Relaxed crystal structures

Nd3Bi7 (Cmmm), relaxed in r2SCAN+rVV10:
{"group": "Cmmm", "cell": {"a": 4.624, "b": 28.665, "c": 4.626}, "sites": [["Nd", "2a", 0, 0, 0], ["Nd", "4j", 0, 0.3097, 0.5], ["Bi", "2c", 0.5, 0, 0.5], ["Bi", "4i", 0, 0.2067, 0], ["Bi", "4i", 0, 0.4008, 0], ["Bi", "4j", 0, 0.0988, 0.5]]}

Li3NdBi2 (P-3m1), relaxed in r2SCAN+rVV10:
{"group": "P-3m1", "cell": {"a": 4.667, "c": 7.455}, "sites": [["Nd", "1a", 0, 0, 0], ["Bi", "2d", "1/3", "2/3", 0.2538], ["Li", "2d", "1/3", "2/3", 0.644], ["Li", "1b", 0, 0, 0.5]]}

NdAgBi2 (P4/nmm), relaxed in r2SCAN+rVV10:
{"group": "P4/nmm", "origin": 2, "cell": {"a": 4.506, "c": 10.691}, "sites": [["Nd", "2c", 0.25, 0.25, 0.2459], ["Ag", "2b", 0.75, 0.25, 0.5], ["Bi", "2a", 0.75, 0.25, 0], ["Bi", "2c", 0.25, 0.25, 0.6792]]}

Na3NdBi4 (P4/mmm), relaxed in r2SCAN+rVV10:
{"group": "P4/mmm", "cell": {"a": 7.085, "c": 4.587}, "sites": [["Nd", "1a", 0, 0, 0], ["Na", "1c", 0.5, 0.5, 0], ["Na", "2f", 0, 0.5, 0], ["Bi", "4k", 0.2471, 0.2471, 0.5]]}

Na3NdBi2 (P-3m1), relaxed in r2SCAN+rVV10:
{"group": "P-3m1", "cell": {"a": 5.047, "c": 7.74}, "sites": [["Nd", "1a", 0, 0, 0], ["Bi", "2d", "1/3", "2/3", 0.2252], ["Na", "2d", "1/3", "2/3", 0.6618], ["Na", "1b", 0, 0, 0.5]]}

SrNdBi6 (Fm-3m), relaxed in r2SCAN+rVV10:
{"group": "Fm-3m", "cell": {"a": 9.966}, "sites": [["Nd", "4a", 0, 0, 0], ["Sr", "4b", 0.5, 0.5, 0.5], ["Bi", "24d", 0, 0.25, 0.25]]}

KNdBi6 (Fm-3m), relaxed in r2SCAN+rVV10:
{"group": "Fm-3m", "cell": {"a": 9.949}, "sites": [["Nd", "4a", 0, 0, 0], ["K", "4b", 0.5, 0.5, 0.5], ["Bi", "24d", 0, 0.25, 0.25]]}

BaNdBi6 (Fm-3m), relaxed in r2SCAN+rVV10:
{"group": "Fm-3m", "cell": {"a": 10.052}, "sites": [["Nd", "4a", 0, 0, 0], ["Ba", "4b", 0.5, 0.5, 0.5], ["Bi", "24d", 0, 0.25, 0.25]]}

Na2LiNdBi2 (P3m1), relaxed in r2SCAN+rVV10:
{"group": "P3m1", "cell": {"a": 4.902, "c": 7.745}, "sites": [["Nd", "1a", 0, 0, 0], ["Bi", "1b", "1/3", "2/3", 0.2291], ["Bi", "1c", "2/3", "1/3", 0.7635], ["Li", "1b", "1/3", "2/3", 0.6776], ["Na", "1c", "2/3", "1/3", 0.3491], ["Na", "1a", 0, 0, 0.5073]]}
